Relaxed structures: P63/mmc Zn(0001) on Fm-3m Na2S(111)

3 cells of Zn(0001) on 1 of Na2S(111), with [01-10] along [10-1]; the film is strained by +0.6% and +0.6% in the plane and −1.7% along its normal. The learned potential PET-MAD placed the film on the substrate, for up to three pairs of terminations. DFT then relaxed up to 6 Å on each side of the interface, with the rest of the substrate held and the rest of the film rigid, and the same atoms of each slab alone.

The interface (10 Na, 5 S and 15 Zn atoms), relaxed in r2SCAN+rVV10:
30
Lattice="4.5791 0 0 -2.2896 3.9656 0 0 0 43.2" pbc="T T F"
Na 2.295 1.322 7.391
S 0.008 2.645 8.245
Na 0.011 0.006 9.221
Na -0.006 2.64 11.074
S 0 0 12.005
Na 2.29 1.322 12.94
Na 0 0 14.809
S 2.29 1.322 15.744
Na 0 2.644 16.679
Na 2.29 1.322 18.548
S -0.002 2.642 19.484
Na 2.287 3.964 20.392
Na -0.006 2.638 22.279
S 2.283 3.958 23.2
Na 2.281 1.315 24.024
Zn 2.276 3.957 25.963
Zn -0.004 2.617 26.588
Zn 2.261 1.304 26.801
Zn 0.737 1.316 28.974
Zn -1.526 2.669 28.953
Zn 0.776 3.954 28.962
Zn 2.277 1.311 31.242
Zn -0.012 2.633 31.242
Zn 2.277 3.955 31.242
Zn 0.752 1.311 33.511
Zn 3.042 2.632 33.511
Zn 0.752 3.954 33.511
Zn 2.276 1.314 35.867
Zn -0.014 2.636 35.867
Zn 2.276 3.958 35.867

The slab of Fm-3m Na2S(111) alone (10 Na and 5 S atoms), relaxed in r2SCAN+rVV10:
15
Lattice="4.5791 0 0 -2.2896 3.9656 0 0 0 30.24" pbc="T T F"
Na 2.295 1.322 6.782
S 0.008 2.645 7.635
Na 0.011 0.006 8.612
Na -0.006 2.64 10.464
S 0 0 11.396
Na 2.29 1.322 12.331
Na 0 0 14.2
S 2.29 1.322 15.135
Na 0 2.644 16.069
Na 2.29 1.322 17.939
S -0.003 2.641 18.864
Na 4.577 0.002 19.8
Na -0.012 2.646 21.643
S 4.566 0.002 22.621
Na 2.274 1.325 23.458

The strained slab of P63/mmc Zn(0001) alone (15 Zn atoms), relaxed in r2SCAN+rVV10:
15
Lattice="4.5791 0 0 -2.2896 3.9656 0 0 0 22.4" pbc="T T F"
Zn 2.272 1.311 6.579
Zn -0.018 2.632 6.579
Zn 2.271 3.954 6.579
Zn 0.748 1.307 8.934
Zn 3.038 2.629 8.934
Zn 0.748 3.951 8.934
Zn 2.273 1.307 11.196
Zn -0.017 2.629 11.196
Zn 2.273 3.951 11.196
Zn 0.748 1.307 13.465
Zn 3.037 2.628 13.465
Zn 0.748 3.95 13.465
Zn 2.271 1.31 15.821
Zn -0.018 2.632 15.821
Zn 2.271 3.954 15.821
